Relaxed surfaces of ZnIn7Rh2Pd6 (Fd-3m)

Miller indices refer to the conventional cell with roughly a = 12.8 Å. A slab's termination, or an adsorbate's site, needn't be the most stable one. Unless it was free, the lattice is the bulk crystal's, which may come from another functional.

A (110) slab (42 In, 36 Pd, 12 Rh and 6 Zn atoms), relaxed in r2SCAN+rVV10 with the first 32 atoms held:
96
Lattice="9.0866 0 0 0 12.8503 0 0 0 25.7615" pbc="T T F"
In 4.543 0 11.713
Pd 2.272 1.606 11.713
Pd 6.815 1.606 11.713
In 0 3.213 11.713
In 4.543 3.253 11.713
Pd 2.335 4.864 11.713
Pd 6.752 4.864 11.713
Zn 4.543 6.425 11.713
In 0 6.466 11.713
Rh 2.272 8.031 11.713
Rh 6.815 8.031 11.713
Zn 0 9.638 11.713
In 4.543 9.597 11.713
Pd 2.208 11.199 11.713
Pd 6.878 11.199 11.713
In 0 12.81 11.713
Pd 4.543 7.987 13.922
Pd 0 8.076 13.922
In 2.243 0 14.014
In 6.844 0 14.014
Pd 0 1.562 14.048
Pd 4.543 1.651 14.048
In 2.3 3.213 14.014
In 6.786 3.213 14.014
Pd 0 4.819 13.985
Rh 4.543 4.819 13.985
In 2.3 6.425 13.956
In 6.786 6.425 13.956
In 2.243 9.638 13.956
In 6.844 9.638 13.956
Rh 0 11.244 13.985
Pd 4.543 11.244 13.985
In 4.543 0.101 6.937
In 0 3.112 6.937
In 0 6.392 6.956
In 4.543 6.367 7.018
In 0 9.696 7.018
In 4.543 9.671 6.956
Zn 0 0.044 7.323
Zn 4.543 3.169 7.323
Pd 2.287 4.815 7.274
Pd 6.8 4.815 7.274
Pd 2.272 8.031 7.258
Pd 6.815 8.031 7.258
Pd 2.256 11.247 7.274
Pd 6.83 11.247 7.274
Rh 2.272 1.606 7.356
Rh 6.815 1.606 7.356
In 2.294 3.237 9.429
In 6.793 3.237 9.429
In 2.249 12.826 9.429
In 6.837 12.826 9.429
Pd 0 1.624 9.462
Pd 4.543 1.589 9.462
Pd 0 4.842 9.468
Rh 4.543 4.85 9.476
In 2.302 6.437 9.46
In 6.784 6.437 9.46
Pd 4.543 8.008 9.504
Pd 0 8.055 9.504
In 2.241 9.626 9.46
In 6.846 9.626 9.46
Rh 0 11.213 9.476
Pd 4.543 11.221 9.468
Zn 0 0.016 16.217
Rh 2.272 1.606 16.228
Rh 6.815 1.606 16.228
Zn 4.543 3.196 16.217
Pd 2.319 4.756 16.244
Pd 6.767 4.756 16.244
In 0 6.407 16.246
Pd 2.272 8.031 16.243
Pd 6.815 8.031 16.243
In 4.543 9.656 16.246
Pd 2.224 11.307 16.244
Pd 6.862 11.307 16.244
In 4.543 0.04 16.252
In 0 3.173 16.252
In 4.543 6.393 16.253
In 0 9.67 16.253
Pd 0 1.558 18.344
Pd 4.543 1.654 18.344
Rh 4.543 4.722 18.3
Rh 0 11.341 18.3
Pd 0 4.797 18.421
Pd 0 7.978 18.425
Pd 4.543 8.085 18.425
Pd 4.543 11.266 18.421
In 2.247 0.017 18.65
In 6.839 0.017 18.65
In 2.296 3.196 18.65
In 6.791 3.196 18.65
In 2.334 6.381 18.712
In 6.752 6.381 18.712
In 2.209 9.682 18.712
In 6.878 9.682 18.712

A (331) slab (56 In, 48 Pd, 16 Rh and 8 Zn atoms), relaxed in r2SCAN+rVV10 with the first 56 atoms held:
128
Lattice="9.0866 0 0 4.5433 19.8037 0 0 0 27.9748" pbc="T T F"
In 2.243 0.515 11.564
In 6.844 0.515 11.564
In 4.543 10.383 11.601
Zn 9.087 10.423 11.592
Rh 2.272 8.86 11.961
Rh 6.815 8.86 11.961
Rh 4.543 18.761 11.961
Pd 9.087 18.761 11.961
Zn 4.543 7.296 12.329
In 9.087 7.336 12.32
In 6.786 17.205 12.357
In 11.387 17.205 12.357
Pd 2.335 5.776 12.687
Pd 6.752 5.776 12.687
Pd 4.543 15.693 12.749
Pd 9.087 15.605 12.769
In 4.543 4.209 13.057
In 9.087 4.169 13.066
In 6.844 14.078 13.094
In 11.329 14.078 13.094
Pd 2.272 2.606 13.435
Pd 6.815 2.606 13.435
Pd 4.543 12.508 13.435
Rh 9.087 12.508 13.435
In 4.543 1.042 13.803
In 9.087 1.003 13.812
In 6.844 10.938 13.775
In 11.329 10.938 13.775
Pd 4.543 9.323 14.12
Pd 9.087 9.41 14.1
Pd 6.752 19.239 14.182
Pd 11.421 19.239 14.182
In 2.3 7.811 14.512
In 6.786 7.811 14.512
Zn 4.543 17.719 14.54
In 9.087 17.679 14.55
Rh 4.543 6.254 14.909
Pd 9.087 6.254 14.909
Rh 6.815 16.156 14.909
Rh 11.358 16.156 14.909
In 2.3 4.697 15.305
In 6.786 4.697 15.305
In 4.543 14.632 15.268
Zn 9.087 14.592 15.277
Pd 6.878 13.072 15.635
Pd 11.295 13.072 15.635
Pd 9.087 3.098 15.718
Pd 4.543 3.185 15.697
In 2.243 1.57 16.042
In 6.844 1.57 16.042
In 4.543 11.465 16.014
In 9.087 11.505 16.005
Rh 0 0 16.383
Pd 4.543 0 16.383
Pd 2.272 9.902 16.383
Pd 6.815 9.902 16.383
In 4.55 9.194 7.286
In 9.093 6.21 7.736
In 4.549 6.018 7.776
Pd 2.336 7.669 7.801
Pd 6.763 7.671 7.803
In 9.092 2.945 8.405
Pd 2.26 4.658 8.391
Pd 6.838 4.659 8.393
Zn 4.546 3.092 8.79
In 4.547 0.058 9.12
Rh 2.284 1.622 9.169
Rh 6.811 1.623 9.167
Pd 4.545 11.229 9.156
In 6.971 9.98 9.336
In 11.208 9.977 9.334
Zn 9.091 0.093 9.493
Pd 9.089 8.339 9.752
Pd 6.804 18.289 9.838
Pd 11.375 18.289 9.84
Pd 4.544 8.243 9.914
In 9.089 16.689 9.895
In 4.546 16.727 9.956
In 2.288 6.75 10.211
In 6.8 6.751 10.212
Rh 4.544 5.22 10.511
Pd 9.087 5.177 10.493
In 4.546 13.577 10.578
Pd 6.835 15.179 10.582
Pd 11.341 15.178 10.582
In 9.087 13.496 10.723
In 2.303 3.65 10.853
In 6.784 3.649 10.854
Pd 9.087 2.109 11.239
Pd 6.837 12.003 11.195
Pd 11.338 12.003 11.194
Pd 4.544 2.067 11.256
In 4.543 8.32 16.743
In 9.087 8.33 16.738
In 6.85 18.207 16.867
In 11.323 18.208 16.866
Pd 9.086 16.513 16.951
Pd 2.31 6.738 17.117
Pd 6.776 6.739 17.118
Pd 4.542 16.717 17.055
Zn 4.543 5.242 17.399
In 9.087 5.191 17.471
In 6.83 15.125 17.626
In 11.341 15.125 17.627
Rh 9.085 13.553 17.655
Rh 2.334 3.686 17.795
Rh 6.753 3.687 17.795
Pd 4.544 13.529 17.751
Zn 9.086 2.223 18.092
In 4.543 1.966 18.311
In 6.872 12.057 18.417
In 11.301 12.057 18.413
Pd 2.148 0.644 18.487
Pd 6.937 0.645 18.487
Pd 9.086 10.345 18.513
Pd 4.543 10.451 18.504
In 4.543 18.802 19.037
Rh 4.542 7.214 19.121
Pd 9.086 7.278 19.23
In 2.326 8.882 19.168
In 6.759 8.882 19.168
Pd 4.542 4.218 19.74
In 2.314 5.802 19.832
In 6.77 5.802 19.831
Pd 9.084 4.276 19.908
Rh 9.085 1.307 20.316
In 2.226 2.671 20.407
In 6.857 2.671 20.408

A (111) slab (28 In, 24 Pd, 8 Rh and 4 Zn atoms), relaxed in r2SCAN+rVV10 with the first 28 atoms held:
64
Lattice="9.0866 0 0 -4.5433 7.8692 0 0 0 29.1783" pbc="T T F"
In 2.243 1.295 11.758
In 6.844 1.295 11.758
In 0 5.246 11.781
In 4.543 5.279 11.758
Rh 0 0 12.709
Pd 4.543 0 12.709
Pd -2.272 3.935 12.709
Pd 2.272 3.935 12.709
In 4.543 2.623 13.636
In 0 2.59 13.659
In -2.3 6.574 13.659
In 2.3 6.574 13.659
Pd 2.208 1.275 14.589
Pd 6.878 1.275 14.589
Pd 0 5.246 14.641
Pd 4.543 5.319 14.589
Zn 0 0 15.491
In -2.243 3.951 15.514
In 2.243 3.951 15.514
In 0 7.836 15.514
Rh 0 2.623 16.418
Pd 4.543 2.623 16.418
Rh -2.272 6.558 16.418
Rh 2.272 6.558 16.418
In 2.243 1.295 17.322
In 6.844 1.295 17.322
Zn 0 5.246 17.345
In 4.543 5.279 17.322
Pd 6.8 3.926 7.464
Pd 4.538 7.866 7.643
In 0.019 2.617 7.912
In -2.267 6.578 7.912
In 2.301 6.575 8.007
Zn 4.698 2.713 8.283
Pd 0.014 5.254 8.998
Rh 2.167 1.251 9.095
Rh 6.855 1.314 9.082
Rh 4.565 5.279 9.082
In 4.53 0.071 9.636
In 2.326 3.888 9.636
In 6.804 3.929 10.006
Zn 4.532 7.862 10.098
Pd 0.037 2.621 10.844
Pd 2.251 6.546 10.83
Pd -2.255 6.591 10.844
Pd 4.499 2.597 10.869
Pd 4.523 7.858 18.209
Pd 6.806 3.929 18.257
Pd 2.277 3.986 18.266
Pd 0.048 7.848 18.266
In 0.009 2.675 19.077
In -2.222 6.54 19.077
In 4.554 2.629 19.327
In 2.276 6.56 19.274
Rh 0.013 5.254 20.019
Pd 2.286 1.32 20.125
Pd 6.839 1.338 20.169
Pd 4.578 5.253 20.169
In 2.261 4.024 21.148
In 0.072 7.815 21.148
In -2.229 3.959 21.234
In 4.493 7.84 21.254
Pd 0.049 2.612 21.647
Pd -2.257 6.606 21.647

A (211) slab (56 In, 48 Pd, 16 Rh and 8 Zn atoms), relaxed in r2SCAN+rVV10 with the first 48 atoms held:
128
Lattice="9.0866 0 0 0 22.2574 0 0 0 24.9053" pbc="T T F"
Rh 2.272 0.927 11.105
Rh 6.815 0.927 11.105
In 2.3 3.686 11.088
In 6.786 3.686 11.088
Pd 2.335 6.518 11.068
Pd 6.752 6.518 11.068
In 2.3 9.25 11.088
In 6.786 9.25 11.088
Pd 2.272 12.056 11.105
Pd 6.815 12.056 11.105
In 2.243 14.862 11.121
In 6.844 14.862 11.121
Pd 2.208 17.595 11.141
Pd 6.878 17.595 11.141
In 2.243 20.426 11.121
In 6.844 20.426 11.121
Pd 4.543 2.756 12.343
Zn 0 0 12.416
In 4.543 0.023 12.383
Pd 0 2.705 12.416
In 0 5.564 12.416
In 4.543 5.588 12.383
Pd 0 8.347 12.416
Rh 4.543 8.347 12.416
In 0 11.129 12.416
In 4.543 11.105 12.449
Pd 0 13.988 12.416
Zn 0 16.693 12.416
In 4.543 16.67 12.449
Rh 0 19.475 12.416
Pd 4.543 19.475 12.416
Pd 4.543 13.937 12.489
In 2.243 1.831 13.711
In 6.844 1.831 13.711
Pd 2.272 4.637 13.728
Pd 6.815 4.637 13.728
In 2.3 7.443 13.744
In 6.786 7.443 13.744
In 2.3 13.007 13.744
In 6.786 13.007 13.744
Rh 2.272 15.766 13.728
Rh 6.815 15.766 13.728
In 2.243 18.524 13.711
In 6.844 18.524 13.711
Pd 2.208 21.356 13.691
Pd 6.878 21.356 13.691
Pd 2.335 10.175 13.764
Pd 6.752 10.175 13.764
In 0 3.599 7.212
In 0 20.332 7.177
Pd 0 0.852 7.471
Pd 0 6.355 7.492
Zn 0 9.118 7.5
Rh 0 11.922 7.547
Zn 0 14.552 7.504
Pd 0 17.605 7.489
In 2.37 10.974 8.224
In 6.716 10.974 8.224
In 2.528 5.568 8.286
In 6.559 5.568 8.286
In 2.324 16.598 8.335
In 6.763 16.598 8.335
In 2.415 0.007 8.371
In 6.672 0.007 8.371
Pd 2.275 2.744 8.602
Pd 6.811 2.744 8.602
Rh 2.197 8.267 8.634
Rh 6.889 8.267 8.634
Pd 2.215 13.838 8.607
Pd 6.872 13.838 8.607
Pd 2.2 19.437 8.611
Pd 6.886 19.437 8.611
In 4.543 12.881 9.577
In 4.543 18.498 9.618
Zn 4.543 7.407 9.662
Pd 4.543 10.046 9.688
Pd 4.543 15.676 9.711
Zn 4.543 1.879 9.768
Rh 4.543 4.56 9.791
Rh 0 15.748 9.843
Pd 4.543 21.313 9.784
In 0 1.811 9.903
Pd 0 4.599 9.883
In 0 7.383 9.865
Pd 0 10.169 9.892
In 0 12.954 9.887
In 0 18.508 9.931
Pd 0 21.345 9.925
In 4.543 3.728 14.925
Zn 4.543 9.284 14.879
Zn 4.543 14.869 14.906
In 4.543 20.439 14.933
Rh 0 0.935 15.029
Pd 4.543 0.94 14.955
Pd 4.543 6.534 14.99
Pd 0 12.117 15.043
Rh 4.543 12.094 14.975
Pd 4.543 17.607 14.95
Pd 0 17.656 15.022
Pd 0 6.522 15.084
In 0 14.88 15.14
In 0 20.439 15.144
In 0 3.7 15.272
In 0 9.249 15.425
Rh 2.454 8.441 16.169
Rh 6.632 8.441 16.169
Pd 2.389 13.993 16.19
Pd 6.698 13.993 16.19
Pd 2.348 19.526 16.228
Pd 6.738 19.526 16.228
Pd 2.359 2.845 16.255
Pd 6.727 2.845 16.255
In 2.178 5.695 16.547
In 6.909 5.695 16.547
In 2.188 11.191 16.452
In 6.898 11.191 16.452
In 2.183 16.729 16.461
In 6.904 16.729 16.461
In 2.117 0.075 16.557
In 6.969 0.075 16.557
Pd 4.543 10.289 17.218
Rh 4.543 15.838 17.206
Pd 4.543 4.678 17.362
Pd 4.543 21.365 17.372
In 4.543 7.591 17.628
In 4.543 13.169 17.602
In 4.543 1.915 17.695
In 4.543 18.562 17.665
